Relaxed surfaces of Mg4V2O9 (P-3c1)

Miller indices refer to the conventional cell with roughly a = 5.1 Å, c = 13.8 Å. A slab's termination, or an adsorbate's site, needn't be the most stable one. Unless it was free, the lattice is the bulk crystal's, which may come from another functional.

A (0001) slab (8 Mg, 18 O and 4 V atoms), relaxed in r2SCAN:
30
Lattice="5.0266 0 0 -2.5133 4.3532 0 0 0 27.595" pbc="T T F"
O 3.465 0.134 8.175
O 0.897 1.286 8.175
O 3.179 2.934 8.175
Mg 0 2.902 8.693
V 0 0 8.83
Mg 2.513 1.451 9.467
O -0.657 1.327 10.344
O 1.692 3.121 10.344
O -1.035 4.258 10.344
Mg 0 2.902 11.376
V 0 0 11.727
O 0.673 1.412 12.608
O -1.627 3.064 12.608
O 0.954 4.23 12.608
Mg 2.513 1.451 13.453
Mg 0 2.902 14.142
O 1.56 0.123 14.987
O 4.14 1.289 14.987
O 1.84 2.941 14.987
V 0 0 15.868
Mg 2.513 1.451 16.219
O 3.549 0.095 17.251
O 0.821 1.233 17.251
O 3.17 3.026 17.251
Mg 0 2.902 18.128
V 0 0 18.765
Mg 2.513 1.451 18.902
O -0.665 1.42 19.42
O 1.617 3.067 19.42
O -0.951 4.22 19.42

A (10-14) slab (32 Mg, 72 O and 16 V atoms), relaxed in r2SCAN:
120
Lattice="5.0266 0 0 0 22.0833 0 0 0 25.2694" pbc="T T F"
O 1.633 2.602 7.332
O 3.691 6.701 7.395
O 3.434 13.423 7.419
O 0.824 19.079 7.738
O 4.479 16.433 7.876
O 4.096 1.69 7.972
O 0.713 5.449 8.106
O 0.948 12.481 8.121
O 4.645 8.927 8.191
Mg 0.067 3.584 8.298
Mg 5.007 14.358 8.339
V 4.931 7.045 8.444
V 2.525 2.01 8.566
Mg 0.009 10.801 8.599
V 4.911 17.975 8.555
Mg 2.506 5.757 8.741
V 2.525 12.931 8.7
Mg 2.245 20.355 8.794
O 1.857 0.258 8.901
Mg 2.823 9.131 8.935
Mg 2.597 16.511 8.863
O 1.772 14.787 9.037
O 3.316 18.552 9.004
O 3.209 3.868 9.121
O 3.149 11.241 9.078
O 1.693 7.586 9.181
Mg 0.002 0.767 9.472
O 1.065 2.688 9.865
O 3.933 13.836 9.943
O 0.917 17.485 9.869
O 4.096 6.632 9.956
O 4.11 21.065 9.959
O 0.891 10.167 10.291
O 3.411 1.795 10.564
O 1.533 20.134 10.669
O 1.837 5.266 10.835
O 1.81 12.918 10.768
O 3.203 16.309 10.754
Mg 2.511 0.085 11.001
V 2.574 3.694 10.966
O 3.465 9.21 10.984
Mg 2.471 18.373 11.031
Mg 2.491 7.375 11.079
V 2.515 14.622 11.092
Mg 2.536 11.089 11.174
V 4.965 20.525 11.407
Mg 0.045 2.311 11.545
Mg 0.014 5.877 11.511
Mg 5.022 13.202 11.495
Mg 4.973 16.865 11.547
O 0.649 0.378 11.594
V 0.033 9.576 11.654
O 4.315 18.9 11.681
O 4.118 4.107 11.765
O 0.941 15.117 11.778
O 0.682 7.955 11.859
O 4.287 11.441 12.05
O 1.687 3.117 12.421
O 3.439 14.234 12.527
O 3.592 21.415 12.498
O 1.587 17.69 12.742
O 3.34 6.725 12.849
O 1.434 10.51 12.772
O 0.739 20.483 13.219
O 4.345 1.887 13.41
O 0.909 5.735 13.505
O 4.085 16.808 13.491
V 4.994 0.266 13.616
O 0.712 13.024 13.589
Mg 4.981 7.531 13.724
O 4.377 9.464 13.675
Mg 0.054 15.06 13.723
Mg 5.012 3.965 13.759
Mg 0.005 18.723 13.774
V 0.061 11.399 13.862
Mg 2.491 20.836 14.095
Mg 2.536 2.467 14.19
Mg 2.556 13.551 14.239
V 2.512 17.303 14.177
O 1.562 0.631 14.286
V 2.453 6.148 14.303
Mg 2.515 9.756 14.268
O 3.19 4.576 14.434
O 1.824 15.615 14.516
O 3.216 19.006 14.501
O 3.494 11.791 14.601
O 1.615 8.047 14.705
O 4.135 21.758 14.979
O 0.93 3.209 15.314
O 0.917 10.859 15.31
O 1.093 18.089 15.327
O 3.962 7.153 15.405
O 4.109 14.44 15.401
Mg 5.024 9.074 15.797
O 3.333 2.255 16.088
O 1.817 5.974 16.148
O 3.255 17.138 16.232
O 1.878 20.683 16.192
Mg 2.203 0.711 16.334
O 1.71 13.372 16.266
O 3.17 9.584 16.369
Mg 2.43 15.413 16.406
Mg 2.521 4.085 16.529
Mg 2.781 11.57 16.475
V 2.502 18.994 16.569
V 2.501 7.832 16.703
V 0.115 13.95 16.714
Mg 5.018 21.124 16.67
V 0.096 2.797 16.825
Mg 0.02 17.567 16.931
Mg 4.96 6.258 16.971
O 0.382 0.915 17.079
O 4.079 19.444 17.149
O 4.314 4.392 17.163
O 0.93 8.151 17.297
O 0.548 15.491 17.394
O 4.203 12.846 17.531
O 1.335 3.141 17.874
O 3.394 7.24 17.938
O 1.593 18.502 17.851
